Relaxed crystal structures

Dy5AsSe5 (C2/m), relaxed in r2SCAN+rVV10:
{"group": "C2/m", "cell": {"a": 12.792, "b": 5.718, "c": 8.065, "beta": 108.32}, "sites": [["Dy", "2a", 0, 0, 0], ["Dy", "4i", 0.3378, 0, 0.6678], ["Dy", "4i", 0.3395, 0, 0.1712], ["As", "2b", 0, 0.5, 0], ["Se", "2d", 0, 0.5, 0.5], ["Se", "4i", 0.167, 0, 0.3353], ["Se", "4i", 0.1682, 0, 0.8336]]}

Nb6GaAs (Pm-3), relaxed in r2SCAN+rVV10:
{"group": "Pm-3", "cell": {"a": 5.132}, "sites": [["Ga", "1a", 0, 0, 0], ["As", "1b", 0.5, 0.5, 0.5], ["Nb", "6f", 0.2527, 0, 0.5]]}

Nb6PtAs (Pm-3), relaxed in r2SCAN+rVV10:
{"group": "Pm-3", "cell": {"a": 5.146}, "sites": [["Pt", "1a", 0, 0, 0], ["As", "1b", 0.5, 0.5, 0.5], ["Nb", "6f", 0.2498, 0, 0.5]]}

Nb3As (Pm-3n), relaxed in r2SCAN+rVV10:
{"group": "Pm-3n", "cell": {"a": 5.112}, "sites": [["Nb", "6c", 0.25, 0, 0.5], ["As", "2a", 0, 0, 0]]}

Nb6SnAs (Pm-3), relaxed in r2SCAN+rVV10:
{"group": "Pm-3", "cell": {"a": 5.207}, "sites": [["Sn", "1a", 0, 0, 0], ["As", "1b", 0.5, 0.5, 0.5], ["Nb", "6f", 0.2558, 0, 0.5]]}

Nb6SnAs (F4132), relaxed in r2SCAN+rVV10:
{"group": "F4_132", "cell": {"a": 10.41}, "sites": [["As", "8a", 0, 0, 0], ["Sn", "8b", 0.5, 0.5, 0.5], ["Nb", "48g", 0.125, 0.0056, 0.2444]]}

Nb6SnAs (F4132), relaxed in LDA:
{"group": "F4_132", "cell": {"a": 10.276}, "sites": [["As", "8a", 0, 0, 0], ["Sn", "8b", 0.5, 0.5, 0.5], ["Nb", "48g", 0.125, 0.0057, 0.2443]]}

Nb6InAs (F4132), relaxed in r2SCAN+rVV10:
{"group": "F4_132", "cell": {"a": 10.423}, "sites": [["As", "8a", 0, 0, 0], ["In", "8b", 0.5, 0.5, 0.5], ["Nb", "48g", 0.125, 0.007, 0.243]]}

V6SiAs (Pm-3), relaxed in r2SCAN+rVV10:
{"group": "Pm-3", "cell": {"a": 4.683}, "sites": [["Si", "1a", 0, 0, 0], ["As", "1b", 0.5, 0.5, 0.5], ["V", "6f", 0.2448, 0, 0.5]]}

V6SiAs (F4132), relaxed in r2SCAN+rVV10:
{"group": "F4_132", "cell": {"a": 9.367}, "sites": [["Si", "8a", 0, 0, 0], ["As", "8b", 0.5, 0.5, 0.5], ["V", "48g", 0.125, 0.0023, 0.2477]]}

V6GaAs (F4132), relaxed in r2SCAN+rVV10:
{"group": "F4_132", "cell": {"a": 9.447}, "sites": [["Ga", "8a", 0, 0, 0], ["As", "8b", 0.5, 0.5, 0.5], ["V", "48g", 0.125, -0.0022, 0.2522]]}

V6AlAs (F4132), relaxed in r2SCAN:
{"group": "F4_132", "cell": {"a": 9.497}, "sites": [["Al", "8a", 0, 0, 0], ["As", "8b", 0.5, 0.5, 0.5], ["V", "48g", 0.125, -0.0022, 0.2522]]}

Nb6AlAs (Pm-3), relaxed in r2SCAN:
{"group": "Pm-3", "cell": {"a": 5.153}, "sites": [["Al", "1a", 0, 0, 0], ["As", "1b", 0.5, 0.5, 0.5], ["Nb", "6f", 0.25, 0, 0.5]]}

V6GeAs (Pm-3), relaxed in r2SCAN+rVV10:
{"group": "Pm-3", "cell": {"a": 4.709}, "sites": [["Ge", "1a", 0, 0, 0], ["As", "1b", 0.5, 0.5, 0.5], ["V", "6f", 0.2529, 0, 0.5]]}

V6GaAs (Pm-3), relaxed in r2SCAN+rVV10:
{"group": "Pm-3", "cell": {"a": 4.72}, "sites": [["Ga", "1a", 0, 0, 0], ["As", "1b", 0.5, 0.5, 0.5], ["V", "6f", 0.2536, 0, 0.5]]}

V6GaAs (P4/mmm), relaxed in r2SCAN+rVV10:
{"group": "P4/mmm", "cell": {"a": 4.282, "c": 5.889}, "sites": [["Ga", "1a", 0, 0, 0], ["As", "1d", 0.5, 0.5, 0.5], ["V", "1b", 0, 0, 0.5], ["V", "1c", 0.5, 0.5, 0], ["V", "4i", 0, 0.5, 0.2527]]}
